Relaxed structures from a DFT study of the reaction SiH4(g) → SiH3* + H* (dissociative adsorption; SiH3 goes to the Ge atom and H to the Si atom) at two bonded surface atoms (bare Si and bare Ge) on otherwise H-covered Si(110)

They can include metastable forms and reference structures, such as a clean host or a free molecule. Learned potentials proposed many of the starting structures, and made any amorphous part.

A slab (GeH26Si60), relaxed in r2SCAN+rVV10 with the first 24 atoms held:
87
Lattice="11.5311 0 0 0 10.8716 0 0 0 25" pbc="T T F"
H 0 0.499 6
H 3.844 0.499 6
H 7.687 0.499 6
H 1.922 3.578 6
H 5.766 3.578 6
H 9.609 3.578 6
H 0 5.934 6
H 3.844 5.934 6
H 7.687 5.934 6
H 1.922 9.014 6
H 5.766 9.014 6
H 9.609 9.014 6
Si 0 1.359 7.217
Si 3.844 1.359 7.217
Si 7.687 1.359 7.217
Si 1.922 2.718 7.217
Si 5.766 2.718 7.217
Si 9.609 2.718 7.217
Si 0 6.795 7.217
Si 3.844 6.795 7.217
Si 7.687 6.795 7.217
Si 1.922 8.154 7.217
Si 5.766 8.154 7.217
Si 9.609 8.154 7.217
Si 0 -0.001 9.13
Si 3.842 0.004 9.139
Si 1.923 4.073 9.131
Si 5.765 4.084 9.123
Si 9.613 4.079 9.13
Si 0.006 5.437 9.132
Si 3.839 5.436 9.129
Si 7.69 5.435 9.13
Si 1.923 9.515 9.13
Si 5.761 9.514 9.13
Si 9.61 9.513 9.129
Si 7.686 10.868 9.125
Si 7.689 1.358 11.04
Si 1.927 2.716 11.05
Si 5.757 2.705 11.029
Si 9.614 2.713 11.044
Si 3.836 6.802 11.043
Si 7.682 6.798 11.046
Si 9.612 8.147 11.043
Si 5.76 8.156 11.05
Si 3.84 1.343 11.079
Si 0.006 1.356 11.05
Si 0.007 6.798 11.053
Si 1.924 8.172 11.061
Si 5.748 4.104 12.935
Si 7.693 10.841 12.938
Si 0.009 0.005 12.978
Si 1.914 4.052 12.981
Si 9.61 4.076 12.959
Si 0.006 5.43 12.967
Si 3.815 5.439 12.959
Si 7.693 5.432 12.964
Si 1.951 9.539 12.984
Si 5.749 9.517 12.968
Si 9.629 9.506 12.959
Si 3.868 0.058 13.057
Si 5.607 2.443 14.581
Si 7.672 1.359 14.834
Si 0.001 1.387 14.88
Si 1.966 2.674 14.879
Si 9.591 2.709 14.866
Si 0.007 6.799 14.875
Si 3.846 6.807 14.87
Si 7.693 6.806 14.867
Si 5.772 8.146 14.877
Si 9.618 8.144 14.871
Si 1.923 8.152 14.884
Ge 3.777 1.095 15.297
H 5.842 3.762 15.891
H 7.602 0.503 16.058
H 11.508 0.504 16.087
H 1.867 3.597 16.058
H 9.55 3.576 16.086
H 0.002 5.932 16.094
H 3.851 5.922 16.081
H 7.705 5.93 16.082
H 1.919 9 16.114
H 5.778 9.002 16.102
H 9.606 9.017 16.085
Si 5.536 3.619 17.394
H 4.071 3.535 17.535
H 6.236 2.406 17.859
H 6.097 4.849 18

A slab (GeH26Si60), relaxed in r2SCAN+rVV10 with the first 24 atoms held:
87
Lattice="11.5311 0 0 0 10.8716 0 0 0 25" pbc="T T F"
H 0 0.499 6
H 3.844 0.499 6
H 7.687 0.499 6
H 1.922 3.578 6
H 5.766 3.578 6
H 9.609 3.578 6
H 0 5.934 6
H 3.844 5.934 6
H 7.687 5.934 6
H 1.922 9.014 6
H 5.766 9.014 6
H 9.609 9.014 6
Si 0 1.359 7.217
Si 3.844 1.359 7.217
Si 7.687 1.359 7.217
Si 1.922 2.718 7.217
Si 5.766 2.718 7.217
Si 9.609 2.718 7.217
Si 0 6.795 7.217
Si 3.844 6.795 7.217
Si 7.687 6.795 7.217
Si 1.922 8.154 7.217
Si 5.766 8.154 7.217
Si 9.609 8.154 7.217
Si 0 -0.001 9.13
Si 3.842 0.003 9.138
Si 1.923 4.073 9.131
Si 5.765 4.084 9.123
Si 9.613 4.079 9.13
Si 0.006 5.437 9.132
Si 3.839 5.436 9.129
Si 7.69 5.435 9.13
Si 1.923 9.515 9.13
Si 5.761 9.514 9.13
Si 9.61 9.513 9.129
Si 7.686 10.867 9.125
Si 7.689 1.358 11.04
Si 1.927 2.716 11.05
Si 5.757 2.705 11.029
Si 9.613 2.713 11.044
Si 3.836 6.802 11.044
Si 7.682 6.797 11.047
Si 9.612 8.147 11.043
Si 5.76 8.156 11.05
Si 3.84 1.343 11.077
Si 0.006 1.356 11.05
Si 0.007 6.797 11.052
Si 1.924 8.172 11.061
Si 5.748 4.103 12.937
Si 7.693 10.841 12.937
Si 0.009 0.006 12.977
Si 1.914 4.053 12.981
Si 9.609 4.076 12.96
Si 0.005 5.43 12.967
Si 3.815 5.44 12.96
Si 7.692 5.432 12.965
Si 1.952 9.541 12.984
Si 5.75 9.516 12.968
Si 9.629 9.506 12.959
Si 3.869 0.059 13.056
Si 5.606 2.442 14.581
Si 7.671 1.358 14.833
Si 0 1.388 14.879
Si 1.964 2.676 14.88
Si 9.59 2.709 14.866
Si 0.006 6.8 14.875
Si 3.845 6.808 14.87
Si 7.693 6.806 14.868
Si 5.771 8.146 14.878
Si 9.618 8.144 14.871
Si 1.923 8.153 14.884
Ge 3.775 1.096 15.297
H 5.845 3.762 15.909
H 7.602 0.501 16.056
H 11.509 0.504 16.087
H 1.866 3.597 16.059
H 9.548 3.576 16.086
H 0.003 5.933 16.093
H 3.849 5.924 16.082
H 7.704 5.931 16.083
H 1.919 9.001 16.114
H 5.777 9.002 16.103
H 9.606 9.018 16.084
Si 5.539 3.603 17.411
H 4.073 3.531 17.55
H 6.226 2.376 17.863
H 6.109 4.818 18.039
